Relaxed structures: amorphous B43N30H27 at 2.656 g/cm³

A learned potential made each cell by melting and quenching, and DFT then relaxed it at 0 K.

A cell of the glass, at a fixed density (B54H34N38), relaxed in r2SCAN+rVV10:
126
Lattice="8.9593 0 0 0 8.9593 0 0 0 8.9593" pbc="T T T"
N 6.062 5.833 0.04
B 8.243 3.074 0.065
B 5.312 8.829 0.18
N 2.285 2.064 0.287
H 8.084 6.784 0.275
B 2.608 0.542 0.377
B 3.544 2.792 0.407
N 1.315 8.604 0.427
N 6.458 8.146 0.623
N 8.872 1.806 0.677
N 3.213 4.258 0.735
H 7.909 3.853 0.93
H 4.17 4.533 0.961
B 3.986 0.057 1.151
B 5.047 1.341 1.271
H 8.172 1.54 1.35
B 5.579 5.51 1.339
B 1.259 2.157 1.403
H 0.637 4.088 1.432
H 4.173 2.402 1.462
H -0.001 5.804 1.631
H 8.034 0.218 1.71
B 3.689 7.598 1.776
B 1.198 8.264 1.866
B 6.995 8.367 1.858
N 5.786 4.191 2.032
H 1.966 5.417 2.01
N 1.187 3.504 2.077
B 2.497 4.299 2.09
N 4.586 6.382 2.14
H 1.579 1.327 2.215
N 2.301 7.47 2.251
B 7.073 3.558 2.481
B 5.932 1.172 2.649
B 8.756 8.743 2.618
B 8.562 5.751 2.761
N 7.084 2.099 2.883
B 4.895 3.898 3.129
N 8.062 4.342 3.125
B 2.115 6.328 3.079
B 7.821 7.369 3.065
N 3.494 4.141 3.196
H 3.59 8.729 3.221
B 8.197 1.374 3.348
B 6.392 8.456 3.329
B 0.336 3.595 3.354
B 3.576 5.639 3.433
B 5.452 6.552 3.375
H 6.424 5.927 3.502
H 1.842 1.726 3.656
H 0.141 2.14 3.709
H 5.456 7.806 3.677
N 0.826 6.064 3.769
H 3.092 2.675 4.003
B 5.204 0.667 4.051
B 7.835 8.621 4.107
N 3.923 8.849 4.212
N 2.449 1.972 4.444
N 5.516 3.815 4.514
H 6.553 3.859 4.481
N 4.476 6.191 4.511
B 8.718 6.822 4.549
N 1.018 3.829 4.617
B 1.293 5.151 4.808
H 1.955 0.004 5.023
B 2.912 0.671 5.019
H 7.947 5.948 4.979
H 2.714 7.419 5.109
B 3.997 7.514 5.052
H 6.537 7.325 5.203
H 7.868 8.839 5.218
H 0.516 0.679 5.276
B 5.097 5.102 5.34
N 5.577 1.214 5.374
B 1.677 2.86 5.425
H 6.606 1.153 5.473
B 5.244 2.682 5.507
H 8.472 3.601 5.47
H 4.048 2.77 5.652
H 0.444 8.437 5.725
H 4.032 4.527 5.843
N 0.445 7.418 5.81
H 0.558 2.381 5.87
N 2.035 5.586 5.922
N 7.638 3.62 6.049
B 1.876 7.01 6.076
B 0.26 1.233 6.27
B 6.144 7.108 6.273
N 4.715 7.767 6.339
N 6.029 5.575 6.432
B 4.877 0.335 6.538
N 3.456 0.922 6.475
H 5.648 3.168 6.513
B 7.442 4.978 6.48
B 2.984 4.773 6.599
N 7.803 1.227 6.673
N 2.449 3.23 6.746
B 3.649 2.354 6.873
B 7.441 2.566 6.964
B 8.55 7.029 7.023
N 8.469 5.601 7.23
N 7.203 7.635 7.275
N 2.386 7.708 7.299
B 7.137 0.151 7.418
B 2.432 0.275 7.37
N 1.12 1.086 7.475
B 3.835 7.151 7.484
N 3.781 5.589 7.688
N 5.709 0.504 7.784
B 1.52 2.587 7.945
B 5.389 5.181 7.853
B 5.57 3.575 7.986
B 0.488 4.98 8.033
H 0.251 7.541 7.987
N 4.425 2.602 8.154
N 0.44 3.549 8.184
H 3.26 0.27 8.347
N 6.797 2.777 8.291
B 1.429 7.326 8.421
H 8.211 0.045 8.544
H 4.327 7.482 8.487
B 0.31 0.612 8.737
B 5.663 1.736 8.653
B 2.791 5.285 8.726
N 1.484 5.854 8.714
B 6.988 7.026 8.819

A cell of the glass, at a fixed density (B53H33N36), relaxed in r2SCAN+rVV10:
122
Lattice="8.8547 0 0 0 8.8547 0 0 0 8.8547" pbc="T T T"
B 5.263 6.005 0.008
N 7.093 8.302 0.003
H 2.257 3.84 0.091
B 7.607 2.612 0.16
B 3.629 4.379 0.178
B 1.81 0.268 0.34
N 4.549 0.725 0.338
B 3.73 1.977 0.402
N 6.191 4.898 0.387
B 7.726 4.963 0.441
H 2.781 8.199 0.439
B 0.379 6.956 0.493
N 1.324 5.75 0.847
H 2.281 6.032 0.978
B 8.089 1.278 1.113
N 4.674 6.997 1.126
B 3.942 8.458 1.094
H 1.643 0.492 1.499
H 1.257 3.031 1.477
B 7.489 8.388 1.488
H 0.302 1.525 1.552
N 3.623 4.753 1.587
H 5.514 7.364 1.623
H 5.87 2.506 1.75
N 8.567 7.377 1.825
B 7.046 2.429 1.868
N 3.523 2.259 1.965
N 8.22 4.925 1.962
B 4.037 5.974 2.036
H 4.55 2.224 2.118
H 6.513 8.129 2.124
B 0.878 5.001 2.228
N 1.512 3.57 2.301
H 6.553 6.282 2.251
B 3.072 3.658 2.448
H 5.492 4.327 2.546
B 7.828 6.239 2.49
N 3.446 8.709 2.544
B 7.192 0.862 2.673
B 2.941 1.179 2.784
B 7.525 3.837 2.767
H 0.952 0.3 2.866
H 6.036 0.823 2.986
B 8.084 2.258 3.291
N 6.202 4.434 3.274
B 0.318 7.33 3.271
N 3.836 6.304 3.428
H 5.36 7.953 3.425
B 1.014 2.802 3.541
B 6.488 5.93 3.509
B 3.376 7.699 3.557
H 4.816 1.607 3.83
B 0.937 5.849 3.836
N 0.651 8.751 3.754
N 3.442 3.85 3.881
N 2.154 1.678 3.987
B 5.253 6.901 3.961
B 8.187 0.565 4.066
H 5.812 4.012 4.12
B 8.024 6.392 4.211
B 8.45 3.439 4.269
B 3.354 5.164 4.323
H 6.125 0.003 4.381
B 0.963 4.206 4.664
B 1.746 0.332 4.79
N 4.412 1.702 4.764
B 3.186 2.651 4.756
N 2.706 7.952 4.833
H 6.406 2.432 4.939
H 4.021 0.78 4.953
B 7.681 2.149 5.004
B 8.314 4.951 5.023
H 5.09 7.092 5.12
B 1.799 6.583 5.218
N 6.18 0.26 5.358
H 5.791 5.456 5.469
B 8.113 7.406 5.563
H 3.362 8.03 5.634
B 7.676 0.411 5.677
B 5.646 1.59 5.66
N 2.863 5.455 5.675
B 1.924 4.265 6.069
N 5.38 4.747 6.078
N 2.76 2.937 6.219
N 0.639 7.002 6.243
B 5.836 8.017 6.248
N 1.546 0.541 6.279
H 4.441 6.611 6.383
H 0.568 0.885 6.512
N 7.895 4.797 6.465
N 6.988 7.259 6.548
B 4.156 5.527 6.573
B 8.09 2.298 6.702
H 3.641 3.159 6.718
H 3.538 1.062 6.837
B 6.503 4.237 6.777
B 2.492 1.542 6.949
N 8.111 0.854 7.022
N 5.575 1.764 7.076
B 0.088 5.792 7.105
B 1.394 8.03 7.115
N 4.751 8.328 7.103
B 8.768 3.726 7.218
N 1.168 4.722 7.292
H 2.482 7.556 7.349
B 6.581 2.717 7.586
H 4.316 7.643 7.675
B 4.888 0.736 7.762
H 5.848 6.669 8.046
B 7.14 7.101 7.976
N 3.927 5.533 8.118
H 3.234 6.282 8.217
B 8.242 0.344 8.365
N 8.239 6.224 8.448
N 2.289 1.567 8.523
N 0.762 8.292 8.539
H 1.513 2.204 8.722
N 4.343 3.207 8.699
B 5.752 3.642 8.66
B 1.243 4.528 8.732
H 6.25 0.016 8.817
N 8.573 3.783 8.766

A cell of the glass, at a fixed density (B52H33N37), relaxed in r2SCAN+rVV10:
122
Lattice="8.8632 0 0 0 8.8632 0 0 0 8.8632" pbc="T T T"
H 2.859 6.139 0.044
H 5.695 3.575 0.067
H 5.157 5.723 0.143
N 4.374 7.928 0.08
N 7.104 8.661 0.069
B 8.555 2.399 0.163
N 0.299 3.935 0.216
B 0.809 0.476 0.394
H 4.47 1.7 0.469
N 2.787 3.976 0.612
H 2.478 4.977 0.554
H 8.639 6.086 0.661
H 7.897 8.452 0.679
B 6.368 0.909 0.752
B 8.389 4.991 1.009
H 3.247 1.338 1.145
N 7.367 2.059 1.127
H 0.345 8.444 1.094
B 2.342 0.525 1.24
B 1.455 3.424 1.163
B 5.408 3.81 1.218
B 1.035 1.777 1.354
B 6.629 4.966 1.362
B 3.889 4.233 1.533
B 4.827 7.849 1.527
H 5.492 6.897 1.563
H 1.245 7.116 1.64
H 7.735 7.258 1.729
H 5.48 2.801 1.911
B 6.801 3.209 1.925
N 5.719 0.203 1.973
N 1.632 6.25 1.991
B 8.214 1.764 2.318
H 5.101 0.861 2.44
B 2.958 6.254 2.412
N 1.293 3.95 2.645
B 7.799 4.739 2.583
B 0.575 5.333 2.564
N 3.74 7.576 2.625
N 3.622 5.012 2.695
N 7.347 7.208 2.661
B 2.504 8.498 2.653
H 3.152 1.737 2.791
B 6.526 5.918 2.759
B 0.653 2.631 2.93
H 2.228 4.025 3.041
B 6.727 8.515 3.071
N 7.901 0.642 3.308
H 5.707 1.987 3.287
B 7.76 3.236 3.257
B 8.166 6.196 3.493
H 5.088 3.727 3.644
N 3.488 1.813 3.747
N 1.551 8.269 3.716
B 4.817 2.351 3.937
B 4.449 4.842 3.899
N 5.464 6.006 3.918
B 4.558 7.357 3.943
H 7.455 1.214 4.027
B 0.438 0.337 4.057
N 1.011 1.895 4.217
H 5.22 0.44 4.272
N 5.708 8.413 4.323
B 1.993 7.134 4.586
B 2.426 1.693 4.742
N 7.735 3.228 4.803
H 8.045 4.183 4.995
N 7.8 6.414 4.976
N 3.432 7.327 5.012
H 1.554 3.879 5.207
N 1.404 6.019 5.228
B 6.318 5.989 5.171
B 0.16 2.562 5.265
N 3.73 4.564 5.266
N 8.818 0.026 5.431
N 5.202 2.46 5.357
H 8.017 0.64 5.587
H 2.868 2.67 5.693
B 2.199 4.801 5.673
H 5.162 1.529 5.843
B 6.464 3.288 5.76
B 0.05 5.783 5.762
H 3.765 6.626 5.755
B 3.981 3.188 5.885
H 5.695 6.856 5.891
B 8.176 7.623 5.883
B 5.813 8.172 5.917
N 2.341 0.744 5.987
N 6.105 4.794 6.021
B 3.241 8.348 6.174
B 0.873 0.804 6.524
N 0.297 2.167 6.547
B 4.664 4.877 6.529
N 4.655 8.797 6.565
H 2.74 1.328 6.725
H 0.178 7.114 6.701
N 7.083 8.08 6.754
N 8.51 4.942 6.86
N 6.787 3.04 7.236
N 4.258 6.079 7.165
N 4.284 3.49 7.33
N 2.094 4.743 7.262
B 7.035 4.674 7.278
N 2.442 7.592 7.404
B 7.962 2.052 7.505
B 7.751 0.381 7.678
B 0.673 4.497 7.722
B 2.887 6.111 7.713
B 1.003 7.62 7.702
N 0.477 0.108 7.809
H 2.339 2.524 7.876
B 4.554 0.265 7.998
B 5.475 2.796 7.962
B 2.901 3.588 7.988
H 3.293 0.704 8.09
B 6.711 7.387 8.107
B 5.074 6.71 8.231
H 7.604 6.6 8.397
H 0.651 6.77 8.442
B 6.508 5.669 8.647
N 5.229 1.449 8.67
B 2.971 8.42 8.669

A cell of the glass, at a fixed density (B54H34N38), relaxed in r2SCAN+rVV10:
126
Lattice="8.9593 0 0 0 8.9593 0 0 0 8.9593" pbc="T T T"
B 1.148 7.015 0.149
N 4.962 7.78 0.096
H 2.382 2.878 0.261
H 7.028 8.658 0.304
B 6.282 2.038 0.363
B 0.017 5.75 0.434
B 7.158 6.248 0.602
B 3.696 7.319 0.596
B 3.95 1.503 0.658
H 7.343 2.374 0.724
H 8.516 0.677 0.759
B 1.618 2.019 0.828
B 6.235 7.837 0.849
B 4.216 4.659 1.046
H 1.533 8.495 1.142
N 5.13 2.067 1.168
N 2.821 4.601 1.209
H 2.433 0.317 1.344
B 8.83 3.593 1.426
H 6.17 4.238 1.488
N 2.81 1.272 1.583
H 7.204 1.07 1.771
N 0.581 2.463 1.834
B 0.854 6.343 1.792
B 8.112 5.775 1.94
N 5.301 4.3 2.03
B 1.835 7.736 2.039
H 8.511 8.093 2.04
N 3.414 7.463 2.071
B 1.886 5.109 2.175
B 6.78 6.837 2.254
B 5.117 2.765 2.502
N 8.108 4.367 2.519
B 6.032 8.392 2.457
B 8.511 7.157 2.772
B 7.06 1.079 2.92
B 4.412 8.377 2.867
H 8.818 0.046 2.994
H 4.025 2.739 2.985
H 3.995 5.392 2.964
B 5.546 5.444 3.017
H 1.549 8.381 2.983
B 2.816 1.181 3.112
B 3.973 6.575 3.245
B 0.432 2.025 3.263
H 6.515 0.033 3.455
N 8.45 0.846 3.527
N 6.263 2.288 3.488
H 1.973 3.534 3.504
B 5.63 7.159 3.536
B 7.187 3.589 3.569
N 1.737 4.547 3.583
N 3.775 0.369 3.809
N 1.785 1.841 3.847
B 0.085 4.501 3.906
N 6.192 4.737 4.16
H 1.177 6.855 4.23
H 3.663 3.177 4.379
N 8.456 3.175 4.37
B 8.788 6.957 4.403
H 6.943 5.352 4.58
N 3.317 6.475 4.634
H 2.003 8.431 4.618
B 2.754 5.064 4.65
N 8.58 5.569 4.783
B 8.37 0.47 4.981
B 2.042 7.335 4.955
N 5.833 7.28 4.989
B 6.052 1.919 5.095
N 3.796 3.928 5.057
B 3.719 0.5 5.297
B 1.694 1.72 5.29
B 5.338 4.32 5.349
H 0.466 1.085 5.431
N 8.353 7.953 5.486
N 7.291 1.243 5.614
B 7.784 2.755 5.669
H 2.046 5.077 5.685
B 4.542 6.78 5.662
N 4.83 1.358 5.829
H 4.236 2.192 5.792
H 0.735 3.603 5.807
H 8.624 5.361 5.773
N 6.26 3.238 5.895
B 6.908 7.629 5.865
N 1.549 3.056 6.047
N 2.582 0.96 6.062
B 2.691 3.999 6.184
N 5.01 5.413 6.38
N 1.675 7.203 6.4
H 0.768 0.173 6.68
H 1.424 6.245 6.667
N 4.117 7.734 6.717
B 0.446 8.038 6.736
H 5.906 5.727 6.76
H 1.449 2.832 7.036
B 7.422 1.355 7.148
N 8.316 2.603 7.088
H 0.962 5.157 7.051
H 8.052 5.682 7.216
H 0.232 2.125 7.327
N 6.604 7.647 7.271
B 4.881 1.338 7.364
B 5.918 3.142 7.367
B 2.784 7.572 7.352
H 4.75 3.266 7.498
B 2.488 0.904 7.581
N 2.941 4.357 7.551
B 4.2 4.964 7.609
H 8.055 0.527 7.676
B 5.215 7.765 7.669
B 0.059 5.287 7.778
H 2.381 8.674 7.765
N 6.175 1.613 7.908
B 8.151 3.692 8.055
N 3.771 1.278 8.212
N 6.745 4.017 8.188
N 0.073 7.94 8.297
N 1.284 1.289 8.489
B 7.53 7.543 8.465
N 2.592 7.001 8.699
B 0.209 0.4 8.781
B 6.247 5.137 8.839
N 4.801 5.17 8.848
B 2.145 4.12 8.867
B 0.429 4.19 8.952

A cell of the glass, at a fixed density (B53H33N36), relaxed in r2SCAN+rVV10:
122
Lattice="8.8547 0 0 0 8.8547 0 0 0 8.8547" pbc="T T T"
B 2 2.682 0.056
B 1.494 5.499 0.068
H 4.271 0.193 0.227
N 4.419 5.698 0.234
B 6.709 7.649 0.33
H 5.661 2.526 0.44
N 8.325 3.56 0.435
B 5.952 6.135 0.378
B 8.404 7.372 0.356
H 5.814 1.23 0.635
B 7.743 4.933 0.576
N 0.049 5.961 0.612
N 8.155 1.105 0.727
H 2.353 0.537 0.84
N 5.308 3.384 0.882
B 4.944 0.596 1.134
B 7.843 2.453 1.081
H 3.433 7.87 1.151
B 7.732 8.719 1.376
N 1.752 2.561 1.548
N 2.136 5.19 1.457
H 8.804 7.985 1.525
H 3.429 3.638 1.557
B 3.555 5.81 1.585
N 6.675 5.34 1.741
B 2.506 1.208 1.838
H 0.786 2.399 1.782
B 6.001 8.25 1.816
B 4.352 2.948 1.952
B 6.176 3.91 2.018
B 0.843 5.815 2.01
N 3.473 7.309 2
N 4.059 1.476 2.118
B 2.321 3.843 2.131
N 7.107 2.758 2.26
H 8.771 3.907 2.415
H 0.863 0.324 2.721
N 7.146 0.26 2.699
B 6.51 6.519 2.724
B 4.522 5.185 2.834
N 1.034 6.986 2.827
B 4.768 7.604 2.817
B 6.727 1.621 2.923
N 0.132 4.773 2.898
N 1.846 0.421 2.955
B 2.316 7.65 2.986
N 4.99 3.818 3.095
H 8.076 5.13 3.139
H 0.103 2.103 3.412
N 5.216 6.267 3.481
B 4.358 1.136 3.596
N 2.276 3.934 3.609
N 7.529 7.015 3.669
B 0.126 7.138 3.897
H 2.829 2.616 4.03
H 3.029 4.483 4.008
N 4.434 8.54 3.997
B 7.402 8.452 3.986
N 5.871 1.767 4.071
B 1.004 4.554 4.12
B 5.589 3.197 4.321
H 6.789 3.832 4.312
B 2.08 0.74 4.439
N 3.264 1.719 4.424
B 3.063 7.947 4.434
B 0.324 2.337 4.534
H 1.257 5.532 4.73
H 7.368 6.099 4.732
B 4.882 6.246 4.92
H 3.71 6.416 4.883
N 0.112 3.657 5.042
B 6.686 0.835 5.067
B 8.441 0.379 5.332
N 0.906 1.325 5.325
B 5.298 8.613 5.264
B 7.525 4.048 5.367
B 0.389 7.625 5.451
N 4.842 3.335 5.588
H 2.794 7.276 5.562
B 3.801 2.155 5.748
N 7.345 5.495 5.651
B 1.963 8.197 5.661
B 4.576 4.798 5.907
H 0.498 3.7 5.989
H 2.637 5.633 6.122
B 5.958 5.821 6.086
H 7.105 3.316 6.19
N 4.531 0.841 6.281
H 5.511 3.048 6.32
B 8.491 6.261 6.389
B 5.455 7.334 6.401
N 2.673 2.65 6.527
H 0.655 5.657 6.477
B 7.414 0.859 6.586
N 3.321 5.113 6.682
B 1.684 1.562 6.765
B 8.248 8.096 6.827
H 5.444 4.996 6.851
N 2.285 0.09 7.032
B 5.826 1.066 6.991
B 3.713 8.726 7.015
H 8.475 3.687 7.148
B 2.555 3.919 7.105
H 7.85 1.759 7.182
N 4.224 7.462 7.248
B 6.595 8.328 7.303
H 6.97 5.116 7.493
H 8.155 6.362 7.512
H 5.822 2.051 7.667
H 4.632 3.772 7.782
B 3.582 6.348 7.906
B 1.643 7.894 7.89
N 0.941 1.935 8.012
B 0.271 3.378 8.065
N 1.618 4.127 8.192
N 0.268 8.273 8.167
N 2.183 6.679 8.291
N 6.593 5.011 8.411
B 0.151 0.857 8.532
H 6.16 8.571 8.469
B 5.128 4.374 8.666
H 3.14 2.377 8.752

A cell of the glass, at a fixed density (B52H33N37), relaxed in r2SCAN+rVV10:
122
Lattice="8.8632 0 0 0 8.8632 0 0 0 8.8632" pbc="T T T"
B 8.136 4.701 0.033
H 7.829 3.238 0.134
N 2.517 4.794 0.167
N 6.821 5.249 0.237
N 1.616 0.029 0.295
B 3.899 5.427 0.294
B 4.563 0.365 0.409
H 8.268 0.957 0.383
H 0.776 2.06 0.548
B 1.414 5.848 0.525
B 4.132 7.692 0.599
N 3.897 2.878 0.891
B 2.361 3.308 0.932
B 6.932 7.557 0.86
B 2.475 7.997 0.883
N 8.308 7.58 1.037
H 4.196 3.819 1.065
N 0.253 5.044 1.083
H 6.433 1.083 1.187
B 6.037 4.665 1.194
N 7.927 1.342 1.252
B 7.637 2.771 1.264
N 5.391 0.983 1.539
N 4.745 5.282 1.54
H 8.545 5.761 1.523
N 1.777 6.868 1.629
N 6.329 3.377 1.812
B 4.769 6.874 1.873
B 5.008 2.373 1.998
H 8.5 3.162 2.009
N 6.146 7.5 2.15
H 2.794 0.944 2.24
N 1.781 3.348 2.293
B 0.536 4.108 2.279
B 0.297 7.329 2.29
B 8.464 0.92 2.578
B 5.89 0.081 2.756
H 6.718 6.99 2.821
H 2.647 8.125 2.862
B 4.351 5.207 3.01
B 2.479 6.872 2.996
H 0.304 1.873 3.051
B 6.817 4.176 3.131
N 0.437 8.605 3.089
N 2.577 1.086 3.229
N 3.951 6.627 3.176
B 1.726 2.308 3.296
N 4.625 2.446 3.406
H 3.488 4.395 3.388
N 7.172 0.711 3.482
B 8.436 4.726 3.469
N 0.011 6.263 3.567
B 1.837 8.623 3.726
H 7.009 3.035 3.795
N 5.633 4.832 3.791
H 1.961 5.021 3.882
N 4.852 8.837 3.886
B 3.935 1.251 4.03
B 4.639 3.686 4.095
B 1.513 6.103 4.123
H 6.832 6.635 4.197
B 8.203 8.611 4.263
B 6.99 1.903 4.376
B 4.39 7.443 4.378
H 8.302 2.05 4.573
H 5.457 0.222 4.664
B 5.905 6.011 4.667
B 8.092 7.001 4.676
N 1.523 2.525 4.827
N 8.585 4.196 4.93
H 2.008 3.421 5.002
B 2.176 7.57 5.103
H 8.634 0.339 5.251
B 0.059 2.803 5.323
H 7.721 4.452 5.396
H 0.451 4.866 5.359
N 3.583 1.286 5.52
N 4.422 3.658 5.531
N 6.253 1.966 5.573
B 2.213 1.459 5.732
H 3.841 2.81 5.714
B 1.619 6.067 5.817
B 5.127 6.8 5.775
H 3.962 4.512 5.879
H 6.489 4.175 6.12
N 7.957 6.576 6.121
H 6.886 8.805 6.143
B 5.757 3.22 6.188
B 3.676 7.635 6.153
B 6.076 0.828 6.418
N 2.724 5.35 6.546
B 6.647 6.393 6.572
B 4.212 0.531 6.657
N 8.688 2.373 6.732
N 1.628 0.843 6.843
B 5.3 8.135 6.774
B 0.301 6.06 6.866
B 3.863 6.153 6.888
B 0.206 0.977 6.962
H 1.75 3.549 6.957
H 7.921 4.278 7.013
B 2.488 4.4 7.547
H 6.457 1.212 7.616
B 0.668 3.225 7.611
H 3.372 3.293 7.582
N 8.715 4.574 7.575
N 5.478 3.087 7.723
H 1.818 7.094 7.702
N 8.36 0.029 7.786
B 6.944 0.052 7.825
H 5.313 4.12 7.891
N 4.66 5.585 7.994
N 3.813 1.104 8.118
B 6.065 6.094 8.101
N 0.961 6.741 8.145
B 2.171 0.997 8.2
H 6.343 2.836 8.198
B 4.178 2.541 8.3
B 5.744 7.914 8.5
H 3.365 7.303 8.566
B 0.33 8.038 8.736
N 1.437 2.523 8.794
